Relaxed crystal structures

TiO2 (Imma), relaxed in HSE06:
{"group": "Imma", "cell": {"a": 3.756, "b": 11.713, "c": 10.059}, "sites": [["Ti", "8h", 0, 0.1057, 0.1297], ["O", "8h", 0, 0.0939, 0.3244], ["O", "4e", 0, 0.25, 0.0684], ["O", "4a", 0, 0, 0]]}

TiO2 (C2), relaxed in HSE06:
{"group": "C2", "cell": {"a": 8.815, "b": 14.494, "c": 3.697, "beta": 102.46}, "sites": [["Ti", "4c", 0.1405, 0, 0.2971], ["Ti", "2a", 0, 0.201, 0], ["Ti", "2b", 0, 0.3745, 0.5], ["O", "4c", 0.0881, 0.9746, 0.7856], ["O", "4c", 0.1562, 0.1221, 0.2044], ["O", "4c", 0.3269, 0.9437, 0.4099], ["O", "2a", 0, 0.3386, 0], ["O", "2b", 0, 0.2383, 0.5]]}
